Relaxed surfaces of BiCeHf6Si8O32 (I-42m)

Miller indices refer to the conventional cell with roughly a = 9.4 Å, c = 12.1 Å. A slab's termination, or an adsorbate's site, needn't be the most stable one. Unless it was free, the lattice is the bulk crystal's, which may come from another functional.

A (110) slab with CH3 added as an adsorbate (Bi2CCe2H3Hf12O64Si16, net moment 1 μB), relaxed in r2SCAN with the first 28 atoms held:
100
Lattice="8.9934 0 0 -0.9005 8.9482 0 0 0 28.0798" pbc="T T F"
O 1.301 1.439 6.607
O 8.386 4.318 6.647
O 5.362 5.928 6.554
O 3.458 8.776 6.646
O 7.622 1.777 7.615
O 1.006 7.762 7.614
Ce 0.064 0.07 7.737
O 5.925 3.291 7.685
Si 7.571 3.424 7.697
O 2.681 6.225 7.685
Si 2.65 7.876 7.697
O 3.67 2.178 7.781
Si 2.04 2.256 7.778
O 1.799 3.87 7.782
Bi 4.12 4.555 7.772
Si 6.074 6.715 7.765
O 7.708 6.666 7.772
O 5.861 8.336 7.772
Hf 5.461 1.073 7.891
Hf 0.521 5.541 7.891
O 1.369 1.513 9.086
O 8.221 4.122 9.059
O 5.396 5.966 9.075
O 3.277 8.593 9.058
O 5.79 1.426 9.904
O 3.78 4.18 9.946
O 0.839 5.904 9.904
O 7.811 8.636 9.972
Hf 0.997 1.102 11.14
O 3.212 1.711 11.124
Si 6.514 2.235 11.133
O 8.144 2.215 11.142
Si 3.007 3.325 11.097
O 1.38 3.367 11.124
O 6.333 3.855 11.144
Hf 8.524 4.452 11.135
Hf 5.056 5.59 11.138
O 7.258 6.187 11.14
Si 1.571 6.705 11.133
O 3.202 6.688 11.144
O 5.429 7.841 11.14
Si 7.06 7.806 11.148
O 1.388 8.325 11.142
Hf 3.576 8.927 11.135
O 5.768 1.429 12.339
O 3.751 4.148 12.285
O 0.844 5.883 12.34
O 7.801 8.625 12.336
O 1.32 1.459 13.208
O 8.253 4.173 13.23
O 5.373 5.939 13.216
O 3.324 8.629 13.23
Hf 5.527 1.115 14.427
O 7.629 1.763 14.39
Si 2.015 2.227 14.43
Si 7.547 3.366 14.447
Hf 0.557 5.611 14.427
O 0.99 7.767 14.395
Si 2.594 7.846 14.448
O 3.631 2.107 14.452
O 5.927 3.364 14.496
O 1.733 3.824 14.451
Ce 4.017 4.441 14.479
O 2.754 6.233 14.492
O 7.652 6.529 14.514
Si 6.04 6.677 14.495
O 5.731 8.267 14.512
Bi 8.036 8.886 14.5
O 8.298 4.125 15.694
O 3.277 8.668 15.694
O 1.393 1.542 15.791
O 5.358 5.926 15.779
O 5.861 1.397 16.529
O 0.808 5.967 16.53
O 3.696 4.086 16.71
O 7.803 8.642 17.198
Hf 4.554 0.031 17.706
Hf 1.082 1.195 17.668
Hf -0.422 4.53 17.704
O 6.381 3.802 17.839
Hf 4.97 5.494 17.769
O 3.146 6.73 17.844
Si 6.541 2.162 17.854
Si 1.498 6.723 17.854
O 3.194 1.734 18.044
O 8.207 2.239 17.962
O 1.408 3.35 18.046
O 1.405 8.389 17.956
Si 3.067 3.389 18.064
O 7.124 6.084 18.068
O 5.346 7.693 18.079
Si 6.987 7.717 18.232
O 5.732 1.253 18.916
O 0.672 5.832 18.918
O 3.896 4.306 19.099
O 7.529 8.295 19.66
C 7.241 7.715 20.927
H 7.781 6.772 21.04
H 6.167 7.545 21.046
H 7.564 8.411 21.698

A (110) slab with CH3 added as an adsorbate (Bi2CCe2H3Hf12O64Si16, net moment 1 μB), relaxed in r2SCAN with the first 28 atoms held:
100
Lattice="8.9934 0 0 -0.9005 8.9482 0 0 0 28.0798" pbc="T T F"
O 3.898 4.31 6.554
O 7.934 8.773 6.578
O 5.701 1.323 6.673
O 0.745 5.804 6.673
O 3.171 1.721 7.588
O 1.395 3.327 7.587
Si 3.055 3.377 7.573
O 7.212 6.189 7.605
O 5.436 7.795 7.604
Si 7.092 7.841 7.599
Si 6.512 2.225 7.733
O 8.167 2.275 7.716
O 6.386 3.875 7.725
Si 1.562 6.702 7.733
O 3.216 6.742 7.726
O 1.446 8.353 7.716
Hf 0.973 1.075 7.828
Hf 5.008 5.538 7.825
Hf 4.558 0.071 7.863
Hf -0.385 4.542 7.863
O 3.716 4.108 8.92
O 7.789 8.611 8.913
O 5.815 1.46 9.058
O 0.871 5.932 9.059
O 1.342 1.484 9.846
O 8.272 4.159 9.889
O 5.397 5.967 9.851
O 3.31 8.647 9.889
Hf 5.514 1.12 11.119
O 7.664 1.745 11.131
O 3.635 2.119 11.13
Si 2.013 2.223 11.132
O 5.947 3.332 11.127
Si 7.566 3.362 11.119
O 1.747 3.826 11.131
Ce 4.032 4.458 11.132
Hf 0.562 5.597 11.124
O 2.719 6.249 11.122
O 7.685 6.595 11.131
Si 6.062 6.705 11.141
O 0.967 7.799 11.128
Si 2.585 7.862 11.117
O 5.79 8.309 11.129
Bi 8.069 8.921 11.116
O 8.272 4.159 12.341
O 3.304 8.639 12.347
O 1.341 1.473 12.4
O 5.382 5.96 12.409
O 5.785 1.426 13.207
O 0.848 5.906 13.211
O 7.824 8.644 13.298
O 3.767 4.174 13.351
O 8.166 2.23 14.406
Si 6.542 2.257 14.381
O 6.351 3.868 14.415
Hf -0.45 4.474 14.42
Si 1.574 6.719 14.42
O 3.204 6.707 14.449
O 1.404 8.342 14.438
Hf 3.579 8.933 14.412
Hf 1.025 1.134 14.465
O 3.246 1.732 14.491
O 1.409 3.385 14.497
Hf 5.052 5.586 14.528
O 7.26 6.204 14.484
Si 7.064 7.822 14.483
O 5.433 7.863 14.483
Si 3.045 3.358 14.564
O 5.819 1.433 15.612
O 0.816 5.916 15.628
O 7.817 8.678 15.649
O 3.813 4.182 15.738
O 1.404 1.486 16.507
O 8.242 4.124 16.481
O 3.3 8.629 16.549
O 5.378 5.996 16.58
Hf 5.538 1.19 17.564
Hf 0.521 5.512 17.638
Si 2.072 2.236 17.817
O 5.961 3.302 17.781
Si 7.588 3.441 17.839
O 1.742 3.819 17.797
O 2.661 6.211 17.789
O 7.706 6.711 17.791
Si 2.593 7.818 17.768
O 5.832 8.413 17.825
Ce 0.072 0.082 17.867
O 7.669 1.8 17.939
O 3.692 2.053 17.857
Si 6.07 6.779 17.858
O 0.985 7.769 17.949
Bi 4.144 4.586 18.034
O 8.347 4.355 18.908
O 1.339 1.415 19.006
O 3.389 8.634 18.977
O 5.405 6.102 19.131
C 3.378 8.304 20.373
H 4.133 7.542 20.56
H 2.386 7.951 20.657
H 4.491 0.265 20.936

A (110) slab with CH3 added as an adsorbate (Bi2CCe2H3Hf12O64Si16, net moment 1 μB), relaxed in r2SCAN with the first 28 atoms held:
100
Lattice="8.9934 0 0 -0.9005 8.9482 0 0 0 28.0798" pbc="T T F"
O 3.898 4.31 6.554
O 7.934 8.773 6.578
O 5.701 1.323 6.673
O 0.745 5.804 6.673
O 3.171 1.721 7.588
O 1.395 3.327 7.587
Si 3.055 3.377 7.573
O 7.212 6.189 7.605
O 5.436 7.795 7.604
Si 7.092 7.841 7.599
Si 6.512 2.225 7.733
O 8.167 2.275 7.716
O 6.386 3.875 7.725
Si 1.562 6.702 7.733
O 3.216 6.742 7.726
O 1.446 8.353 7.716
Hf 0.973 1.075 7.828
Hf 5.008 5.538 7.825
Hf 4.558 0.071 7.863
Hf -0.385 4.542 7.863
O 3.716 4.108 8.92
O 7.789 8.611 8.913
O 5.815 1.46 9.058
O 0.871 5.932 9.059
O 1.342 1.484 9.846
O 8.272 4.159 9.889
O 5.397 5.967 9.851
O 3.31 8.647 9.889
Hf 5.515 1.121 11.131
O 7.664 1.746 11.132
O 3.634 2.123 11.13
Si 2.013 2.226 11.128
O 5.947 3.335 11.129
Si 7.567 3.365 11.123
O 1.748 3.828 11.13
Ce 4.032 4.458 11.119
Hf 0.563 5.599 11.132
O 2.723 6.251 11.129
O 7.689 6.597 11.126
Si 6.068 6.709 11.134
O 0.97 7.8 11.132
Si 2.59 7.866 11.123
O 5.794 8.31 11.126
Bi 8.071 8.924 11.109
O 8.269 4.162 12.347
O 3.313 8.645 12.347
O 1.336 1.477 12.393
O 5.392 5.961 12.405
O 5.792 1.432 13.218
O 0.844 5.906 13.219
O 3.78 4.179 13.346
O 7.819 8.644 13.288
Hf 1.02 1.127 14.449
Si 6.532 2.249 14.418
O 8.163 2.232 14.418
O 6.344 3.868 14.435
Hf 8.541 4.464 14.44
Si 1.584 6.725 14.418
O 3.214 6.699 14.433
O 1.404 8.345 14.419
Hf 3.588 8.945 14.44
O 3.238 1.74 14.481
O 1.407 3.395 14.481
Si 3.037 3.357 14.536
Hf 5.064 5.6 14.488
O 7.263 6.201 14.492
O 5.443 7.848 14.49
Si 7.075 7.823 14.48
O 5.809 1.425 15.638
O 0.839 5.921 15.638
O 7.839 8.669 15.641
O 3.799 4.202 15.718
O 1.371 1.516 16.482
O 8.238 4.127 16.499
O 3.284 8.607 16.498
O 5.385 5.961 16.61
Hf 5.489 1.119 17.647
Hf 0.567 5.573 17.646
O 3.667 2.152 17.742
O 1.773 3.863 17.747
Si 2.048 2.263 17.775
O 7.762 6.705 17.755
Si 6.151 6.799 17.754
O 5.897 8.392 17.759
Ce 0.108 0.118 17.866
O 5.965 3.299 17.889
Si 7.596 3.443 17.868
Bi 4.059 4.486 17.894
O 2.687 6.264 17.892
Si 2.667 7.901 17.868
O 7.685 1.799 17.97
O 1.021 7.824 17.967
O 8.382 4.382 18.915
O 3.518 8.782 18.913
O 1.347 1.484 18.993
O 5.562 6.143 19.142
C 5.998 6.495 20.45
H 7.051 6.239 20.573
H 5.823 7.558 20.63
H 5.411 5.924 21.168

A (110) slab with CH3 added as an adsorbate (Bi2CCe2H3Hf12O64Si16, net moment 1 μB), relaxed in r2SCAN with the first 28 atoms held:
100
Lattice="8.9934 0 0 -0.9005 8.9482 0 0 0 28.0798" pbc="T T F"
O 3.898 4.31 6.554
O 7.934 8.773 6.578
O 5.701 1.323 6.673
O 0.745 5.804 6.673
O 3.171 1.721 7.588
O 1.395 3.327 7.587
Si 3.055 3.377 7.573
O 7.212 6.189 7.605
O 5.436 7.795 7.604
Si 7.092 7.841 7.599
Si 6.512 2.225 7.733
O 8.167 2.275 7.716
O 6.386 3.875 7.725
Si 1.562 6.702 7.733
O 3.216 6.742 7.726
O 1.446 8.353 7.716
Hf 0.973 1.075 7.828
Hf 5.008 5.538 7.825
Hf 4.558 0.071 7.863
Hf -0.385 4.542 7.863
O 3.716 4.108 8.92
O 7.789 8.611 8.913
O 5.815 1.46 9.058
O 0.871 5.932 9.059
O 1.342 1.484 9.846
O 8.272 4.159 9.889
O 5.397 5.967 9.851
O 3.31 8.647 9.889
Hf 5.515 1.121 11.131
O 7.664 1.746 11.132
O 3.634 2.123 11.13
Si 2.013 2.226 11.129
O 5.947 3.335 11.129
Si 7.567 3.365 11.123
O 1.748 3.829 11.13
Ce 4.032 4.458 11.119
Hf 0.563 5.599 11.131
O 2.723 6.251 11.129
O 7.689 6.597 11.126
Si 6.068 6.709 11.134
O 0.97 7.8 11.132
Si 2.59 7.866 11.123
O 5.794 8.311 11.126
Bi 8.071 8.924 11.109
O 8.269 4.163 12.347
O 3.314 8.645 12.347
O 1.336 1.477 12.393
O 5.392 5.961 12.404
O 5.792 1.432 13.218
O 0.845 5.906 13.218
O 3.78 4.18 13.347
O 7.819 8.645 13.287
Hf 1.02 1.127 14.449
Si 6.532 2.249 14.418
O 8.162 2.232 14.418
O 6.344 3.868 14.435
Hf 8.541 4.465 14.44
Si 1.584 6.725 14.417
O 3.214 6.699 14.434
O 1.404 8.345 14.418
Hf 3.587 8.945 14.44
O 3.238 1.74 14.481
O 1.407 3.395 14.481
Si 3.036 3.357 14.537
Hf 5.064 5.6 14.489
O 7.263 6.202 14.491
O 5.443 7.847 14.49
Si 7.075 7.823 14.48
O 5.808 1.426 15.638
O 0.837 5.922 15.638
O 7.84 8.669 15.641
O 3.799 4.201 15.719
O 1.371 1.517 16.483
O 8.238 4.127 16.498
O 3.281 8.61 16.499
O 5.388 5.958 16.608
Hf 5.489 1.121 17.647
Hf 0.566 5.574 17.646
O 3.667 2.153 17.745
O 1.774 3.864 17.747
Si 2.048 2.264 17.775
O 7.761 6.707 17.753
Si 6.15 6.8 17.751
O 5.896 8.393 17.753
Ce 0.107 0.119 17.867
O 5.965 3.301 17.885
Si 7.595 3.445 17.868
Bi 4.057 4.486 17.894
O 2.687 6.266 17.886
Si 2.667 7.902 17.869
O 7.683 1.799 17.973
O 1.021 7.825 17.972
O 8.382 4.383 18.914
O 3.521 8.78 18.914
O 1.345 1.486 18.992
O 5.561 6.147 19.14
C 5.955 6.554 20.445
H 7.02 6.358 20.591
H 5.722 7.61 20.595
H 5.39 5.968 21.168
